Relaxed surfaces of SrGa12O19 (P63/mmc)

Miller indices refer to the conventional cell with roughly a = 5.8 Å, c = 22.8 Å. A slab's termination, or an adsorbate's site, needn't be the most stable one. Unless it was free, the lattice is the bulk crystal's, which may come from another functional.

A (10-10) slab (48 Ga, 76 O and 4 Sr atoms), relaxed in r2SCAN with the first 76 atoms held:
128
Lattice="5.7988 0 0 0 22.7779 0 0 0 27.1179" pbc="T T F"
Ga 2.899 0 9.801
O 0 3.422 9.846
O 2.899 3.42 9.801
Ga 2.899 5.694 9.801
O 0 7.967 9.846
O 2.899 7.969 9.801
Ga 2.899 11.389 9.801
O 0 14.811 9.756
O 2.899 14.809 9.801
Ga 2.899 17.083 9.801
O 0 19.356 9.756
O 2.899 19.358 9.801
Ga 1.437 2.495 10.646
Ga 4.362 2.495 10.646
Ga 1.437 8.894 10.646
Ga 4.362 8.894 10.646
O 1.548 12.586 10.582
O 4.251 12.586 10.582
O 1.548 21.58 10.582
O 4.251 21.58 10.582
O 1.314 17.083 10.717
O 4.485 17.083 10.717
O 2.899 1.198 11.362
O 2.899 10.191 11.362
O 0 1.259 11.475
Sr 0 5.694 11.475
O 0 10.13 11.475
Ga 0 12.01 11.475
Ga 2.899 13.884 11.49
Ga 0 15.716 11.475
Ga 0 18.451 11.475
Ga 2.899 20.283 11.49
Ga 0 22.157 11.475
O 2.899 5.694 11.632
O 1.411 3.422 12.29
O 4.388 3.422 12.29
O 1.411 7.967 12.29
O 4.388 7.967 12.29
O 1.489 14.811 12.335
O 4.31 14.811 12.335
O 1.489 19.356 12.335
O 4.31 19.356 12.335
O 0 17.083 12.992
Ga 2.899 0.621 13.149
Ga 0 2.495 13.135
Ga 2.899 4.327 13.149
Ga 2.899 7.062 13.149
Ga 0 8.894 13.135
Ga 2.899 10.768 13.149
O 2.899 12.648 13.149
Sr 2.899 17.083 13.149
O 2.899 21.519 13.149
O 0 12.586 13.262
O 0 21.58 13.262
O 1.586 5.694 13.908
O 4.213 5.694 13.908
O 1.352 1.198 14.043
O 4.447 1.198 14.043
O 1.352 10.191 14.043
O 4.447 10.191 14.043
Ga 1.462 13.884 13.979
Ga 4.336 13.884 13.979
Ga 1.462 20.283 13.979
Ga 4.336 20.283 13.979
Ga 0 0 14.823
O 0 3.42 14.823
Ga 0 5.694 14.823
O 0 7.969 14.823
Ga 0 11.389 14.823
O 0 14.809 14.823
O 2.899 14.811 14.778
Ga 0 17.083 14.823
O 0 19.358 14.823
O 2.899 19.356 14.778
O 2.899 3.422 14.868
O 2.899 7.967 14.868
Sr 3.264 5.697 6.529
O 0.08 5.692 6.738
O 2.076 3.601 7.152
O 2.068 7.784 7.154
O 5.099 2.578 7.329
O 5.089 8.81 7.329
Ga 0.406 4.249 7.971
Ga 0.398 7.133 7.976
Ga 3.307 2.675 8.072
Ga 3.295 8.719 8.073
Ga 5.761 0.877 8.177
Ga 5.759 10.506 8.175
O 5.776 12.534 8.183
O 5.776 21.631 8.184
O 2.892 12.761 8.301
O 2.892 21.406 8.301
O 4.288 5.696 8.7
O 1.566 1.206 8.996
O 1.569 10.181 8.99
Ga 1.375 13.667 9.01
Ga 4.406 13.682 9.015
Ga 1.375 20.499 9.01
Ga 4.405 20.484 9.015
O 4.178 1.164 9.109
O 1.229 5.692 9.074
O 4.179 10.225 9.113
O 1.28 12.552 15.511
O 1.279 21.615 15.512
Ga 1.506 2.293 15.61
Ga 4.274 2.279 15.614
Ga 1.506 9.096 15.609
Ga 4.275 9.109 15.614
O 4.47 12.596 15.635
O 4.13 17.083 15.551
O 4.469 21.569 15.638
O 1.391 17.099 15.921
O 5.791 1.372 16.323
O 5.792 10.016 16.324
O 2.877 1.146 16.441
O 2.878 10.244 16.441
Ga 2.858 21.896 16.449
Ga 2.86 12.267 16.45
Ga 0.399 14.053 16.552
Ga 3.29 18.522 16.648
Ga 0.392 20.108 16.552
Ga 3.305 15.638 16.652
O 2.195 13.961 17.296
O 2.184 20.197 17.297
O 4.972 14.989 17.471
O 4.96 19.177 17.47
O 2.977 17.076 17.886
Sr 0.358 17.084 18.093

A (10-10) slab (48 Ga, 76 O and 4 Sr atoms), relaxed in r2SCAN with the first 38 atoms held:
128
Lattice="5.7988 0 0 0 22.7779 0 0 0 27.1179" pbc="T T F"
Sr 3.264 5.697 6.527
O 0.08 5.692 6.736
O 2.076 3.601 7.15
O 2.068 7.784 7.153
O 5.099 2.578 7.327
O 5.089 8.81 7.327
Ga 0.406 4.249 7.97
Ga 0.398 7.133 7.974
Ga 3.307 2.675 8.07
Ga 3.295 8.719 8.071
Ga 5.761 0.877 8.175
Ga 5.759 10.506 8.173
O 5.776 12.534 8.182
O 5.776 21.631 8.182
O 2.892 12.761 8.3
O 2.892 21.406 8.3
O 4.288 5.696 8.698
O 1.566 1.206 8.994
O 1.569 10.181 8.988
Ga 1.375 13.667 9.008
Ga 4.406 13.682 9.013
Ga 1.375 20.499 9.008
Ga 4.405 20.484 9.013
O 4.178 1.164 9.107
O 1.229 5.692 9.072
O 4.179 10.225 9.111
Ga 2.899 0 9.799
O 0 3.422 9.844
O 2.899 3.42 9.799
Ga 2.899 5.694 9.799
O 0 7.967 9.844
O 2.899 7.969 9.799
Ga 2.899 11.389 9.799
O 0 14.811 9.754
O 2.899 14.809 9.799
Ga 2.899 17.083 9.799
O 0 19.356 9.754
O 2.899 19.358 9.799
Ga 1.442 2.478 10.635
Ga 1.436 8.919 10.634
O 1.531 12.545 10.631
Ga 4.344 2.511 10.735
Ga 4.354 8.889 10.723
O 4.247 12.571 10.651
O 1.334 17.094 10.667
O 4.444 17.092 10.72
O 1.547 21.605 10.659
O 4.252 21.592 10.664
Sr 5.761 5.633 11.263
O 2.879 1.204 11.376
O 2.874 10.179 11.396
Ga 5.786 15.725 11.436
Ga 0.034 18.437 11.449
O 5.787 1.293 11.494
O 5.778 10.119 11.529
Ga 5.789 12.003 11.544
Ga 2.923 13.891 11.507
Ga 2.961 20.25 11.511
Ga 0.001 22.195 11.537
O 2.962 5.674 11.619
O 1.467 14.827 12.228
O 1.449 3.421 12.349
O 4.322 14.839 12.321
O 1.547 19.308 12.309
O 4.381 3.435 12.401
O 1.415 8.027 12.369
O 4.402 7.992 12.404
O 4.365 19.321 12.354
O 0.059 17.108 12.933
Ga 2.882 6.979 12.995
Ga 2.87 0.534 13.114
O 2.846 12.683 13.104
Ga 0.031 2.535 13.221
Ga 2.855 10.838 13.159
Sr 2.915 17.022 13.182
O 2.925 21.448 13.16
Ga 5.794 9.016 13.258
O 5.763 12.63 13.279
O 0 21.506 13.266
Ga 2.891 4.258 13.361
O 1.575 5.737 13.86
O 4.157 5.758 13.947
Ga 1.415 13.922 13.874
Ga 1.543 20.232 13.931
O 1.325 1.106 13.974
O 4.414 1.099 13.981
Ga 4.426 20.189 14.036
O 1.313 10.289 14.104
O 4.383 10.259 14.093
Ga 4.296 14 14.055
Ga 5.784 6.26 14.497
O 2.809 14.933 14.644
O 5.796 14.994 14.699
Ga 5.798 17.093 14.789
O 0.157 19.233 14.838
O 2.974 19.283 14.836
Ga 5.725 22.69 14.847
O 5.793 3.275 14.992
O 0.034 8.033 14.989
Ga 5.715 11.613 14.977
O 2.878 3.265 15.109
O 4.334 12.754 15.527
O 1.312 21.542 15.485
Ga 4.305 2.156 15.649
O 1.208 12.855 15.579
O 4.156 17.117 15.642
O 4.492 21.433 15.633
Ga 1.462 2.127 15.66
O 2.862 8.214 15.737
Ga 1.439 9.343 15.847
Ga 4.109 9.511 15.913
O 1.246 16.791 16.093
O 5.771 1.139 16.356
O 5.718 10.258 16.43
Ga 0.835 14.87 16.419
Ga 2.893 21.871 16.448
O 2.884 0.994 16.475
Ga 2.797 12.572 16.475
Ga 0.526 20.118 16.535
O 2.769 10.696 16.64
Ga 3.478 18.652 16.728
Ga 3.631 15.806 16.966
O 2.46 14.317 17.301
O 2.3 20.211 17.334
O 5.126 19.249 17.533
O 5.282 15.218 17.625
O 3.066 17.299 18.004
Sr 0.592 17.302 18.353

A (10-10) slab with H2O added as an adsorbate (48 Ga, 2 H, 77 O and 4 Sr atoms), relaxed in r2SCAN with the first 38 atoms held:
131
Lattice="5.7988 0 0 0 22.7779 0 0 0 27.1179" pbc="T T F"
Sr 3.264 5.697 6.527
O 0.08 5.692 6.736
O 2.076 3.601 7.15
O 2.068 7.784 7.153
O 5.099 2.578 7.327
O 5.089 8.81 7.327
Ga 0.406 4.249 7.97
Ga 0.398 7.133 7.974
Ga 3.307 2.675 8.07
Ga 3.295 8.719 8.071
Ga 5.761 0.877 8.175
Ga 5.759 10.506 8.173
O 5.776 12.534 8.182
O 5.776 21.631 8.182
O 2.892 12.761 8.3
O 2.892 21.406 8.3
O 4.288 5.696 8.698
O 1.566 1.206 8.994
O 1.569 10.181 8.988
Ga 1.375 13.667 9.008
Ga 4.406 13.682 9.013
Ga 1.375 20.499 9.008
Ga 4.405 20.484 9.013
O 4.178 1.164 9.107
O 1.229 5.692 9.072
O 4.179 10.225 9.111
Ga 2.899 0 9.799
O 0 3.422 9.844
O 2.899 3.42 9.799
Ga 2.899 5.694 9.799
O 0 7.967 9.844
O 2.899 7.969 9.799
Ga 2.899 11.389 9.799
O 0 14.811 9.754
O 2.899 14.809 9.799
Ga 2.899 17.083 9.799
O 0 19.356 9.754
O 2.899 19.358 9.799
Ga 1.442 2.484 10.634
Ga 1.436 8.926 10.623
O 1.531 12.549 10.63
Ga 4.345 2.525 10.739
Ga 4.352 8.888 10.72
O 4.247 12.576 10.65
O 1.334 17.092 10.664
O 4.447 17.09 10.712
O 1.548 21.604 10.662
O 4.25 21.59 10.667
Sr 5.781 5.677 11.343
O 2.881 1.2 11.38
O 2.877 10.188 11.387
Ga 5.784 15.719 11.435
Ga 0.031 18.424 11.44
O 5.786 1.285 11.509
O 5.777 10.128 11.518
Ga 5.789 12.006 11.541
Ga 2.923 13.891 11.504
Ga 2.957 20.243 11.509
Ga 5.798 22.182 11.537
O 2.977 5.661 11.619
O 1.467 14.828 12.224
O 4.317 14.846 12.324
O 1.543 19.299 12.299
O 4.36 19.308 12.342
O 1.455 3.391 12.38
O 4.381 3.411 12.436
O 4.398 7.996 12.396
O 1.422 8.052 12.355
O 0.056 17.1 12.931
Ga 2.871 6.988 13.008
Ga 2.87 0.515 13.107
Ga 2.858 10.845 13.146
O 2.849 12.69 13.099
Ga 0.031 2.486 13.217
Ga 0.002 9.029 13.235
Sr 2.903 17.001 13.175
O 2.921 21.431 13.167
Ga 2.885 4.315 13.333
O 5.763 12.639 13.276
O 5.793 21.482 13.266
O 1.509 5.77 13.778
Ga 1.411 13.91 13.863
Ga 1.542 20.196 13.929
O 1.322 1.068 13.993
O 4.41 1.072 14.006
O 4.133 5.768 13.955
Ga 4.421 20.144 14.029
O 1.319 10.311 14.09
O 4.389 10.278 14.069
Ga 4.288 14.005 14.056
Ga 5.75 6.299 14.643
O 2.791 14.929 14.64
O 0.001 14.989 14.704
Ga 5.796 17.056 14.788
O 0.149 19.194 14.826
O 2.969 19.242 14.827
Ga 5.717 22.629 14.847
O 5.791 3.175 15.046
O 5.773 8.114 14.98
Ga 5.707 11.618 14.976
O 2.86 3.213 15.217
O 4.34 12.766 15.524
O 1.305 21.485 15.493
O 1.217 12.85 15.585
O 4.492 21.371 15.635
Ga 1.49 1.994 15.708
Ga 4.273 2.058 15.701
H 0.156 4.31 15.724
O 2.838 8.197 15.677
O 4.158 17.067 15.659
Ga 1.478 9.406 15.843
Ga 4.177 9.419 15.837
O 1.253 16.798 16.096
O 0.271 5.278 16.243
O 5.764 1.058 16.382
H 1.225 5.348 16.393
O 5.725 10.277 16.424
Ga 0.888 14.855 16.409
O 2.886 0.881 16.521
Ga 2.81 12.534 16.466
Ga 0.503 20.052 16.527
Ga 2.891 21.759 16.463
O 2.814 10.66 16.609
Ga 3.469 18.574 16.732
Ga 3.687 15.753 17.007
O 2.501 14.285 17.304
O 2.28 20.122 17.336
O 5.108 19.2 17.539
O 5.344 15.188 17.641
O 3.086 17.234 18.031
Sr 0.622 17.272 18.371

A (10-10) slab with H2O added as an adsorbate (48 Ga, 2 H, 77 O and 4 Sr atoms), relaxed in r2SCAN with the first 38 atoms held:
131
Lattice="5.7988 0 0 0 22.7779 0 0 0 27.1179" pbc="T T F"
Sr 3.264 5.697 6.527
O 0.08 5.692 6.736
O 2.076 3.601 7.15
O 2.068 7.784 7.153
O 5.099 2.578 7.327
O 5.089 8.81 7.327
Ga 0.406 4.249 7.97
Ga 0.398 7.133 7.974
Ga 3.307 2.675 8.07
Ga 3.295 8.719 8.071
Ga 5.761 0.877 8.175
Ga 5.759 10.506 8.173
O 5.776 12.534 8.182
O 5.776 21.631 8.182
O 2.892 12.761 8.3
O 2.892 21.406 8.3
O 4.288 5.696 8.698
O 1.566 1.206 8.994
O 1.569 10.181 8.988
Ga 1.375 13.667 9.008
Ga 4.406 13.682 9.013
Ga 1.375 20.499 9.008
Ga 4.405 20.484 9.013
O 4.178 1.164 9.107
O 1.229 5.692 9.072
O 4.179 10.225 9.111
Ga 2.899 0 9.799
O 0 3.422 9.844
O 2.899 3.42 9.799
Ga 2.899 5.694 9.799
O 0 7.967 9.844
O 2.899 7.969 9.799
Ga 2.899 11.389 9.799
O 0 14.811 9.754
O 2.899 14.809 9.799
Ga 2.899 17.083 9.799
O 0 19.356 9.754
O 2.899 19.358 9.799
Ga 1.442 2.478 10.634
Ga 1.435 8.916 10.633
O 1.528 12.549 10.635
O 4.239 12.573 10.65
Ga 4.344 2.51 10.733
Ga 4.353 8.886 10.721
O 1.336 17.085 10.67
O 4.439 17.09 10.741
O 1.547 21.605 10.653
O 4.256 21.59 10.662
Sr 5.757 5.628 11.266
O 2.88 1.205 11.373
O 2.868 10.186 11.398
O 5.788 1.292 11.49
O 5.774 10.11 11.521
Ga 5.781 11.989 11.532
Ga 2.915 13.892 11.505
Ga -0.001 15.719 11.455
Ga 0.05 18.439 11.456
Ga 2.971 20.26 11.516
Ga 0.005 22.196 11.536
O 2.96 5.671 11.618
O 1.448 3.418 12.345
O 1.485 14.828 12.268
O 4.311 14.84 12.328
O 1.558 19.31 12.306
O 4.384 3.438 12.394
O 1.413 8.018 12.361
O 4.395 7.983 12.395
O 4.375 19.317 12.365
O 0.098 17.096 12.947
Ga 2.878 6.973 13
Ga 2.871 0.541 13.115
O 2.837 12.695 13.119
Sr 2.977 17.066 13.121
O 2.92 21.456 13.144
Ga 0.028 2.535 13.219
Ga 2.833 10.836 13.163
Ga 5.788 8.986 13.252
O 5.732 12.614 13.259
O 0.005 21.506 13.264
Ga 2.89 4.254 13.353
O 1.573 5.729 13.855
O 4.151 5.749 13.943
Ga 1.42 13.915 13.911
Ga 1.532 20.257 13.925
O 1.323 1.11 13.977
O 4.417 1.115 13.974
Ga 4.297 13.952 14.035
O 4.357 10.236 14.086
O 1.29 10.266 14.09
Ga 4.437 20.186 14.054
Ga 5.78 6.226 14.507
O 2.852 14.944 14.729
O 5.786 14.949 14.68
Ga 0.042 17.025 14.816
O 2.953 19.305 14.824
Ga 5.663 11.568 14.944
O 0.186 19.223 14.855
Ga 5.718 22.695 14.856
O 5.791 3.295 14.987
O 0.021 8.008 14.981
O 2.875 3.277 15.101
O 4.28 12.711 15.521
O 1.173 12.787 15.515
O 4.148 17.173 15.511
O 1.294 21.548 15.499
Ga 4.302 2.173 15.646
O 4.454 21.462 15.583
Ga 1.458 2.142 15.658
O 2.836 8.19 15.713
Ga 1.413 9.323 15.843
Ga 4.08 9.483 15.914
O 1.181 16.602 16.234
O 5.764 1.159 16.353
O 5.686 10.233 16.42
Ga 2.886 21.903 16.438
O 2.879 1.02 16.475
Ga 2.735 12.543 16.496
Ga 0.554 14.684 16.5
O 2.73 10.662 16.64
Ga 3.256 15.783 16.583
Ga 0.595 20.073 16.564
Ga 3.487 18.708 16.676
O 2.204 14.203 17.336
O 2.34 20.242 17.33
O 4.845 15.038 17.425
O 5.103 19.304 17.511
O 3.177 17.283 17.868
Sr 5.64 17.1 18.436
H 2.417 16.569 19.04
H 1.957 15.123 19.347
O 1.802 16.032 19.644

A (10-10) slab with H2O added as an adsorbate (48 Ga, 2 H, 77 O and 4 Sr atoms), relaxed in r2SCAN with the first 38 atoms held:
131
Lattice="5.7988 0 0 0 22.7779 0 0 0 27.1179" pbc="T T F"
Sr 3.264 5.697 6.527
O 0.08 5.692 6.736
O 2.076 3.601 7.15
O 2.068 7.784 7.153
O 5.099 2.578 7.327
O 5.089 8.81 7.327
Ga 0.406 4.249 7.97
Ga 0.398 7.133 7.974
Ga 3.307 2.675 8.07
Ga 3.295 8.719 8.071
Ga 5.761 0.877 8.175
Ga 5.759 10.506 8.173
O 5.776 12.534 8.182
O 5.776 21.631 8.182
O 2.892 12.761 8.3
O 2.892 21.406 8.3
O 4.288 5.696 8.698
O 1.566 1.206 8.994
O 1.569 10.181 8.988
Ga 1.375 13.667 9.008
Ga 4.406 13.682 9.013
Ga 1.375 20.499 9.008
Ga 4.405 20.484 9.013
O 4.178 1.164 9.107
O 1.229 5.692 9.072
O 4.179 10.225 9.111
Ga 2.899 0 9.799
O 0 3.422 9.844
O 2.899 3.42 9.799
Ga 2.899 5.694 9.799
O 0 7.967 9.844
O 2.899 7.969 9.799
Ga 2.899 11.389 9.799
O 0 14.811 9.754
O 2.899 14.809 9.799
Ga 2.899 17.083 9.799
O 0 19.356 9.754
O 2.899 19.358 9.799
Ga 1.44 2.478 10.63
Ga 1.438 8.915 10.622
O 1.534 12.556 10.633
Ga 4.346 2.513 10.728
Ga 4.347 8.875 10.715
O 4.244 12.575 10.651
O 1.336 17.087 10.674
O 4.441 17.09 10.731
O 1.546 21.602 10.659
O 4.252 21.587 10.665
Sr 5.784 5.65 11.275
O 2.877 1.203 11.372
O 2.87 10.183 11.383
Ga 0 15.714 11.449
O 5.784 1.29 11.489
O 5.777 10.122 11.484
Ga 5.79 12 11.533
Ga 2.917 13.9 11.501
Ga 0.035 18.438 11.45
Ga 2.962 20.255 11.517
Ga 0 22.194 11.541
O 2.915 5.709 11.651
O 1.438 3.42 12.334
O 1.49 14.838 12.271
O 4.32 14.838 12.321
O 1.547 19.305 12.312
O 4.382 3.445 12.382
O 1.408 8.03 12.357
O 4.398 7.98 12.392
O 4.362 19.313 12.367
O 0.069 17.096 12.938
Ga 2.864 0.539 13.112
Ga 2.863 7.055 13.144
Ga 2.85 10.848 13.134
O 2.85 12.698 13.102
Sr 2.938 17.036 13.139
Ga 0.022 2.54 13.21
Ga 5.795 9.017 13.182
O 2.92 21.45 13.159
Ga 2.878 4.298 13.289
O 5.78 12.629 13.263
O 5.794 21.5 13.27
O 1.536 5.74 13.872
Ga 1.451 13.904 13.917
Ga 1.533 20.241 13.934
O 1.315 1.108 13.968
O 4.41 1.104 13.972
O 4.122 5.745 13.965
O 1.29 10.295 14.031
O 4.407 10.265 14.001
Ga 4.3 13.945 14.027
Ga 4.424 20.185 14.054
Ga 5.747 6.223 14.503
O 2.865 14.941 14.71
O 5.794 14.923 14.679
Ga 5.796 17.061 14.785
O 2.958 19.294 14.847
Ga 5.702 11.577 14.941
O 0.166 19.223 14.854
Ga 5.717 22.698 14.852
O 5.781 3.297 14.974
O 5.759 8.025 14.976
O 2.867 3.28 15.082
O 2.83 8.143 15.241
O 4.289 12.684 15.473
O 1.301 21.548 15.49
Ga 1.456 2.151 15.642
Ga 4.292 2.18 15.629
O 1.236 12.748 15.598
O 4.148 17.145 15.597
O 4.482 21.44 15.631
Ga 1.467 9.325 15.726
Ga 4.167 9.332 15.706
O 1.171 16.647 16.127
O 5.762 1.166 16.344
O 5.705 10.195 16.368
Ga 0.629 14.708 16.445
Ga 2.887 21.899 16.445
O 2.876 1.014 16.466
O 2.8 10.476 16.528
Ga 2.83 12.466 16.587
Ga 0.55 20.111 16.554
Ga 3.324 15.793 16.708
Ga 3.471 18.679 16.738
O 2.234 14.315 17.313
O 2.315 20.251 17.346
O 4.963 15.01 17.522
O 5.139 19.228 17.535
O 2.981 17.294 17.912
H 4.754 11.96 18.055
H 4.421 13.525 18.054
O 4.038 12.592 18.213
Sr 0.415 17.173 18.305

A (10-10) slab with H2O added as an adsorbate (48 Ga, 2 H, 77 O and 4 Sr atoms), relaxed in r2SCAN with the first 38 atoms held:
131
Lattice="5.7988 0 0 0 22.7779 0 0 0 27.1179" pbc="T T F"
Sr 3.264 5.697 6.527
O 0.08 5.692 6.736
O 2.076 3.601 7.15
O 2.068 7.784 7.153
O 5.099 2.578 7.327
O 5.089 8.81 7.327
Ga 0.406 4.249 7.97
Ga 0.398 7.133 7.974
Ga 3.307 2.675 8.07
Ga 3.295 8.719 8.071
Ga 5.761 0.877 8.175
Ga 5.759 10.506 8.173
O 5.776 12.534 8.182
O 5.776 21.631 8.182
O 2.892 12.761 8.3
O 2.892 21.406 8.3
O 4.288 5.696 8.698
O 1.566 1.206 8.994
O 1.569 10.181 8.988
Ga 1.375 13.667 9.008
Ga 4.406 13.682 9.013
Ga 1.375 20.499 9.008
Ga 4.405 20.484 9.013
O 4.178 1.164 9.107
O 1.229 5.692 9.072
O 4.179 10.225 9.111
Ga 2.899 0 9.799
O 0 3.422 9.844
O 2.899 3.42 9.799
Ga 2.899 5.694 9.799
O 0 7.967 9.844
O 2.899 7.969 9.799
Ga 2.899 11.389 9.799
O 0 14.811 9.754
O 2.899 14.809 9.799
Ga 2.899 17.083 9.799
O 0 19.356 9.754
O 2.899 19.358 9.799
Ga 1.44 2.479 10.609
Ga 1.442 8.909 10.614
Ga 4.351 2.511 10.705
Ga 4.351 8.879 10.707
O 1.542 12.562 10.667
O 4.25 12.573 10.674
O 1.35 17.078 10.712
O 4.452 17.081 10.695
O 1.544 21.603 10.654
O 4.248 21.593 10.655
Sr 5.763 5.711 11.28
O 2.879 1.21 11.374
O 2.885 10.179 11.377
O 5.787 1.296 11.484
O 5.794 10.103 11.492
Ga 2.901 13.91 11.52
Ga 5.786 15.702 11.457
Ga 0.016 18.445 11.457
Ga 2.947 20.265 11.523
Ga 5.794 22.206 11.522
O 2.963 5.697 11.625
Ga 5.795 11.972 11.565
O 1.439 3.416 12.301
O 1.443 7.975 12.302
O 1.532 19.336 12.348
O 4.39 3.435 12.353
O 4.397 7.953 12.35
O 1.471 14.789 12.356
O 4.327 14.777 12.365
O 4.366 19.365 12.373
O 5.768 17.059 12.885
Ga 2.864 0.611 13.13
Ga 2.899 10.752 13.145
Ga 0.024 2.549 13.173
Ga 2.887 4.343 13.169
Ga 2.894 7.051 13.192
Ga 0.031 8.845 13.171
O 2.899 12.621 13.209
O 2.91 21.526 13.161
O 0.007 12.55 13.347
Sr 2.871 17.138 13.265
O 5.784 21.625 13.272
O 1.571 5.679 13.784
O 4.155 5.675 13.874
O 1.317 1.246 14.003
O 4.411 1.242 14.004
O 1.345 10.169 14.022
O 4.458 10.17 14.013
Ga 1.485 13.841 14.011
Ga 4.321 13.817 14.031
Ga 1.55 20.32 13.971
Ga 4.46 20.293 14.056
Ga 5.782 5.573 14.565
Ga 5.774 16.822 14.7
O 2.911 14.786 14.809
O 5.79 14.787 14.811
Ga 5.714 0.031 14.871
O 0.004 7.793 14.94
O 0.158 19.429 14.858
O 3.018 19.405 14.864
O 5.785 3.588 14.955
O 2.894 7.93 15.017
Ga 0.001 11.368 14.97
O 2.867 3.41 15.141
O 1.535 17.056 15.504
O 1.301 21.707 15.505
Ga 1.498 9.014 15.626
Ga 4.31 9.007 15.606
Ga 1.493 2.278 15.677
Ga 4.257 2.306 15.664
O 1.331 12.571 15.717
O 4.497 12.575 15.727
O 4.291 17.097 15.697
O 4.465 21.614 15.655
O 5.763 1.402 16.325
O 0.003 9.961 16.322
O 2.873 1.141 16.511
O 2.911 10.069 16.458
Ga 2.822 15.952 16.46
Ga 2.869 22.011 16.484
Ga 2.918 11.929 16.61
Ga 0.107 14.018 16.553
Ga 0.515 20.216 16.57
Ga 3.415 18.797 16.72
O 1.45 14.904 17.409
O 4.441 14.861 17.441
O 2.276 20.392 17.35
O 5.077 19.318 17.508
O 2.763 17.42 17.766
H 3.962 14.155 17.936
Sr 0.255 17.051 17.916
O 2.936 12.704 18.239
H 2.271 13.424 18.201

A (10-10) slab (48 Ga, 76 O and 4 Sr atoms), relaxed in r2SCAN with the first 38 atoms held:
128
Lattice="5.7988 0 0 0 22.7779 0 0 0 27.1179" pbc="T T F"
Sr 3.264 5.697 6.527
O 0.08 5.692 6.736
O 2.076 3.601 7.15
O 2.068 7.784 7.153
O 5.099 2.578 7.327
O 5.089 8.81 7.327
Ga 0.406 4.249 7.97
Ga 0.398 7.133 7.974
Ga 3.307 2.675 8.07
Ga 3.295 8.719 8.071
Ga 5.761 0.877 8.175
Ga 5.759 10.506 8.173
O 5.776 12.534 8.182
O 5.776 21.631 8.182
O 2.892 12.761 8.3
O 2.892 21.406 8.3
O 4.288 5.696 8.698
O 1.566 1.206 8.994
O 1.569 10.181 8.988
Ga 1.375 13.667 9.008
Ga 4.406 13.682 9.013
Ga 1.375 20.499 9.008
Ga 4.405 20.484 9.013
O 4.178 1.164 9.107
O 1.229 5.692 9.072
O 4.179 10.225 9.111
Ga 2.899 0 9.799
O 0 3.422 9.844
O 2.899 3.42 9.799
Ga 2.899 5.694 9.799
O 0 7.967 9.844
O 2.899 7.969 9.799
Ga 2.899 11.389 9.799
O 0 14.811 9.754
O 2.899 14.809 9.799
Ga 2.899 17.083 9.799
O 0 19.356 9.754
O 2.899 19.358 9.799
Ga 1.44 2.476 10.605
Ga 1.44 8.913 10.612
O 1.544 21.611 10.645
Ga 4.35 2.511 10.702
Ga 4.349 8.882 10.706
O 1.541 12.554 10.668
O 4.248 12.568 10.681
O 1.337 17.081 10.68
O 4.448 17.083 10.71
O 4.248 21.596 10.652
Sr 5.762 5.722 11.263
O 2.879 1.218 11.37
O 2.879 10.172 11.369
O 5.785 1.285 11.485
O 5.788 10.1 11.502
Ga 2.919 13.913 11.527
Ga 5.794 15.72 11.468
Ga 0.018 18.438 11.456
Ga 2.953 20.246 11.512
Ga 5.796 22.187 11.516
O 2.947 5.687 11.631
Ga 5.796 11.983 11.579
O 1.433 3.394 12.314
O 4.389 7.94 12.344
O 1.438 7.974 12.305
O 1.484 14.805 12.332
O 1.524 19.349 12.321
O 4.395 3.429 12.359
O 4.342 14.789 12.369
O 4.371 19.373 12.37
O 0.03 17.098 12.91
Ga 2.866 0.605 13.12
Ga 2.879 10.779 13.116
O 2.903 21.533 13.136
Ga 0.018 2.49 13.16
Ga 2.881 4.332 13.159
Ga 2.884 7.05 13.193
Ga 0.018 8.849 13.165
O 2.878 12.64 13.217
O 5.794 21.608 13.27
O 0.002 12.549 13.36
Sr 2.866 17.076 13.356
O 1.561 5.661 13.799
O 4.136 5.658 13.9
Ga 1.524 20.331 13.927
O 1.319 1.21 14.013
O 4.415 1.224 14
O 1.345 10.194 14.038
O 4.419 10.174 14.012
Ga 1.475 13.911 14
Ga 4.409 20.301 14.046
Ga 4.345 13.891 14.071
Ga 5.768 5.414 14.529
O 0.03 14.77 14.823
O 2.91 14.806 14.826
Ga 0.011 17.278 14.759
O 0.129 19.37 14.81
O 2.959 19.426 14.835
O 5.785 7.843 14.909
Ga 5.713 22.771 14.883
O 5.778 3.526 14.954
O 2.871 7.93 15.02
Ga 5.755 11.389 14.97
O 2.86 3.373 15.174
O 1.273 21.639 15.523
Ga 1.446 8.993 15.609
Ga 4.301 8.989 15.586
O 4.188 17.203 15.553
O 4.431 21.596 15.592
Ga 1.494 2.225 15.689
Ga 4.242 2.251 15.675
O 4.395 12.535 15.686
O 1.482 17.091 15.719
O 1.266 12.563 15.789
Ga 2.85 11.834 16.234
O 5.757 1.362 16.334
O 5.764 9.971 16.325
O 2.866 1.083 16.514
O 2.867 10.037 16.507
Ga 2.868 21.951 16.474
Ga 0.241 14.31 16.631
Ga 0.614 20.098 16.574
Ga 3.071 15.86 16.665
Ga 3.468 18.706 16.699
O 4.643 15.085 17.438
O 2.339 20.339 17.354
O 1.705 14.837 17.51
O 5.145 19.252 17.479
O 2.912 17.403 17.864
Sr 0.442 17.004 18.076
